Relaxed crystal structures

CaLa2ZrSe6 (P-31m), relaxed in r2SCAN:
{"group": "P-31m", "cell": {"a": 7.319, "c": 7.155}, "sites": [["Ca", "1a", 0, 0, 0], ["La", "2d", "1/3", "2/3", 0.5], ["Zr", "1b", 0, 0, 0.5], ["Se", "6k", 0.3022, 0, 0.2782]]}

CaLa2ZrSe6 (Pnnm), relaxed in r2SCAN:
{"group": "Pnnm", "cell": {"a": 14.617, "b": 17.612, "c": 4.092}, "sites": [["Zr", "2b", 0, 0, 0.5], ["Zr", "2d", 0, 0.5, 0.5], ["La", "4g", 0.2447, 0.1006, 0], ["La", "4g", 0.0431, 0.2829, 0], ["Ca", "4g", 0.3179, 0.347, 0.5], ["Se", "4g", 0.1811, 0.2112, 0.5], ["Se", "4g", 0.3935, 0.245, 0], ["Se", "4g", 0.4109, 0.0738, 0.5], ["Se", "4g", 0.3755, 0.8953, 0], ["Se", "4g", 0.1815, 0.9773, 0.5], ["Se", "4g", 0.0209, 0.1006, 0]]}

CaLa2ZrSe6 (Pnnm), relaxed in r2SCAN:
{"group": "Pnnm", "cell": {"a": 14.408, "b": 17.366, "c": 4.138}, "sites": [["Ca", "2b", 0, 0, 0.5], ["Ca", "2d", 0, 0.5, 0.5], ["La", "4g", 0.2537, 0.0938, 0], ["La", "4g", 0.0502, 0.2804, 0], ["Zr", "4g", 0.3177, 0.3475, 0.5], ["Se", "4g", 0.1912, 0.212, 0.5], ["Se", "4g", 0.3794, 0.2544, 0], ["Se", "4g", 0.4066, 0.0864, 0.5], ["Se", "4g", 0.3611, 0.8895, 0], ["Se", "4g", 0.1899, 0.9622, 0.5], ["Se", "4g", 0.0094, 0.1136, 0]]}

La2MgZrSe6 (Pnnm), no spin, relaxed in r2SCAN:
{"group": "Pnnm", "cell": {"a": 14.182, "b": 16.922, "c": 4.099}, "sites": [["Mg", "2b", 0, 0, 0.5], ["Mg", "2d", 0, 0.5, 0.5], ["La", "4g", 0.2615, 0.0895, 0], ["La", "4g", 0.0545, 0.2792, 0], ["Zr", "4g", 0.32, 0.3496, 0.5], ["Se", "4g", 0.1965, 0.2128, 0.5], ["Se", "4g", 0.3864, 0.2544, 0], ["Se", "4g", 0.4167, 0.0812, 0.5], ["Se", "4g", 0.3611, 0.8963, 0], ["Se", "4g", 0.1798, 0.9657, 0.5], ["Se", "4g", 0.0138, 0.1058, 0]]}

La2MgZrSe6 (Pnnm), no spin, relaxed in r2SCAN:
{"group": "Pnnm", "cell": {"a": 14.539, "b": 17.267, "c": 4.054}, "sites": [["Zr", "2b", 0, 0, 0.5], ["Zr", "2d", 0, 0.5, 0.5], ["La", "4g", 0.242, 0.0897, 0], ["La", "4g", 0.0419, 0.2788, 0], ["Mg", "4g", 0.3062, 0.3309, 0.5], ["Se", "4g", 0.1828, 0.209, 0.5], ["Se", "4g", 0.3871, 0.252, 0], ["Se", "4g", 0.4106, 0.076, 0.5], ["Se", "4g", 0.3724, 0.8945, 0], ["Se", "4g", 0.18, 0.9652, 0.5], ["Se", "4g", 0.0273, 0.1, 0]]}

CaLa2ZrSe6 (Pnnm), relaxed in r2SCAN:
{"group": "Pnnm", "cell": {"a": 14.892, "b": 17.619, "c": 4.072}, "sites": [["Zr", "2b", 0, 0, 0.5], ["Zr", "2d", 0, 0.5, 0.5], ["Ca", "4g", 0.2555, 0.1058, 0], ["La", "4g", 0.0519, 0.2805, 0], ["La", "4g", 0.3173, 0.3501, 0.5], ["Se", "4g", 0.1865, 0.2116, 0.5], ["Se", "4g", 0.4009, 0.2476, 0], ["Se", "4g", 0.4144, 0.0752, 0.5], ["Se", "4g", 0.376, 0.8954, 0], ["Se", "4g", 0.1802, 0.9802, 0.5], ["Se", "4g", 0.0182, 0.1008, 0]]}

CaLa2ZrSe6 (C2/m), relaxed in r2SCAN:
{"group": "C2/m", "cell": {"a": 21.214, "b": 4.064, "c": 14.698, "beta": 122.85}, "sites": [["Zr", "2b", 0, 0.5, 0], ["Zr", "2c", 0, 0, 0.5], ["La", "4i", 0.1051, 0, 0.3249], ["La", "4i", 0.7174, 0, 0.7328], ["Ca", "4i", 0.1401, 0, 0.9313], ["Se", "4i", 0.7231, 0, 0.3652], ["Se", "4i", 0.7293, 0, 0.0881], ["Se", "4i", 0.5824, 0, 0.4788], ["Se", "4i", 0.9034, 0, 0.2959], ["Se", "4i", 0.4853, 0, 0.1711], ["Se", "4i", 0.0985, 0, 0.1033]]}

CaLa2ZrSe6 (P21/c), relaxed in r2SCAN:
{"group": "P2_1/n", "cell": {"a": 6.946, "b": 7.711, "c": 10.289, "beta": 89.88}, "sites": [["Zr", "2b", 0.5, 0, 0], ["Ca", "2c", 0, 0.5, 0], ["La", "4e", 0.9591, 0.1018, 0.2489], ["Se", "4e", 0.1415, 0.453, 0.2595], ["Se", "4e", 0.6625, 0.3047, 0.0707], ["Se", "4e", 0.6839, 0.3243, 0.4354]]}

CaLa2ZrSe6 (P21/c), relaxed in r2SCAN:
{"group": "P2_1/c", "cell": {"a": 6.814, "b": 10.047, "c": 8.21, "beta": 107.75}, "sites": [["Zr", "2a", 0, 0, 0], ["Ca", "2c", 0, 0, 0.5], ["La", "4e", 0.5051, 0.2536, 0.1272], ["Se", "4e", 0.8361, 0.2423, 0.9611], ["Se", "4e", 0.2884, 0.0598, 0.3074], ["Se", "4e", 0.2763, 0.0651, 0.8355]]}

La2PrScSe6 (P21/c), no spin, relaxed in r2SCAN:
{"group": "P2_1/n", "cell": {"a": 7.018, "b": 7.732, "c": 10.447, "beta": 91.57}, "sites": [["Sc", "2b", 0.5, 0, 0], ["Pr", "2c", 0, 0.5, 0], ["La", "4e", 0.9597, 0.0997, 0.2548], ["Se", "4e", 0.1449, 0.4503, 0.2638], ["Se", "4e", 0.6628, 0.3056, 0.071], ["Se", "4e", 0.6873, 0.3244, 0.4292]]}

La2PrScSe6 (Pnnm), no spin, relaxed in r2SCAN:
{"group": "Pnnm", "cell": {"a": 14.621, "b": 17.482, "c": 4.151}, "sites": [["Sc", "2b", 0, 0, 0.5], ["Sc", "2d", 0, 0.5, 0.5], ["La", "4g", 0.2536, 0.099, 0], ["La", "4g", 0.0488, 0.282, 0], ["Pr", "4g", 0.3189, 0.3501, 0.5], ["Se", "4g", 0.1872, 0.211, 0.5], ["Se", "4g", 0.3954, 0.2463, 0], ["Se", "4g", 0.4121, 0.0755, 0.5], ["Se", "4g", 0.3758, 0.8938, 0], ["Se", "4g", 0.1827, 0.9773, 0.5], ["Se", "4g", 0.0223, 0.1016, 0]]}

CaLa2ZrSe6 (Pnnm), relaxed in r2SCAN+rVV10:
{"group": "Pnnm", "cell": {"a": 14.539, "b": 17.498, "c": 4.077}, "sites": [["Zr", "2b", 0, 0, 0.5], ["Zr", "2d", 0, 0.5, 0.5], ["La", "4g", 0.2454, 0.0997, 0], ["La", "4g", 0.0446, 0.2834, 0], ["Ca", "4g", 0.3189, 0.3465, 0.5], ["Se", "4g", 0.1819, 0.2112, 0.5], ["Se", "4g", 0.3943, 0.2443, 0], ["Se", "4g", 0.4109, 0.0742, 0.5], ["Se", "4g", 0.3735, 0.8963, 0], ["Se", "4g", 0.1819, 0.9764, 0.5], ["Se", "4g", 0.0217, 0.1011, 0]]}

CaLa2ZrSe6 (P21/c), relaxed in r2SCAN+rVV10:
{"group": "P2_1/n", "cell": {"a": 6.887, "b": 7.7, "c": 10.221, "beta": 89.78}, "sites": [["Zr", "2b", 0.5, 0, 0], ["Ca", "2c", 0, 0.5, 0], ["La", "4e", 0.9581, 0.1038, 0.2491], ["Se", "4e", 0.1417, 0.4541, 0.2587], ["Se", "4e", 0.6599, 0.306, 0.0697], ["Se", "4e", 0.6803, 0.3253, 0.4361]]}

CaLa2ZrSe6 (C2/c), relaxed in r2SCAN+rVV10:
{"group": "C2/c", "cell": {"a": 12.15, "b": 13.001, "c": 7.248, "beta": 103.32}, "sites": [["Ca", "4e", 0, 0.556, 0.25], ["La", "8f", 0.1717, 0.0901, 0.4728], ["Zr", "4c", 0.25, 0.25, 0], ["Se", "8f", 0.0847, 0.1188, 0.0539], ["Se", "8f", 0.1423, 0.2905, 0.6452], ["Se", "8f", 0.1607, 0.4213, 0.1259]]}
